Relaxed crystal structures

WSeS (P-3m1), relaxed in optB86b-vdW:
{"group": "P-3m1", "cell": {"a": 3.233, "c": 12.797}, "sites": [["W", "2d", "1/3", "2/3", 0.2401], ["Se", "2d", "1/3", "2/3", 0.6254], ["S", "2d", "1/3", "2/3", 0.8804]]}

BiOS (I4/mmm), relaxed in optB86b-vdW:
{"group": "I4/mmm", "cell": {"a": 3.937, "c": 14.638}, "sites": [["Bi", "4e", 0, 0, 0.1623], ["O", "4d", 0, 0.5, 0.25], ["S", "4e", 0, 0, 0.4287]]}

BiOS (Cmce), relaxed in optB86b-vdW:
{"group": "Cmce", "cell": {"a": 13.013, "b": 5.83, "c": 5.81}, "sites": [["Bi", "8d", 0.3417, 0, 0], ["O", "8e", 0.25, 0.2605, 0.25], ["S", "8f", 0, 0.126, 0.1274]]}

MoSeS (P-3m1), relaxed in optB86b-vdW:
{"group": "P-3m1", "cell": {"a": 3.237, "c": 12.831}, "sites": [["Mo", "2c", 0, 0, 0.2368], ["Se", "2d", "1/3", "2/3", 0.3701], ["S", "2d", "1/3", "2/3", 0.1175]]}

MoSeS (P63mc), relaxed in optB86b-vdW:
{"group": "P6_3mc", "cell": {"a": 3.233, "c": 12.686}, "sites": [["Mo", "2b", "1/3", "2/3", 0.25], ["S", "2b", "1/3", "2/3", 0.6292], ["Se", "2b", "1/3", "2/3", 0.8851]]}

YSI (Pmmn), relaxed in optB86b-vdW:
{"group": "Pmmn", "origin": 2, "cell": {"a": 4.152, "b": 5.351, "c": 9.054}, "sites": [["Y", "2a", 0.25, 0.25, 0.1206], ["S", "2b", 0.25, 0.75, 0.0756], ["I", "2b", 0.25, 0.75, 0.6358]]}

HfSeS (P3m1), relaxed in optB86b-vdW:
{"group": "P3m1", "cell": {"a": 3.674, "c": 6.028}, "sites": [["Hf", "1a", 0, 0, 0], ["Se", "1b", "1/3", "2/3", 0.2708], ["S", "1c", "2/3", "1/3", 0.7672]]}
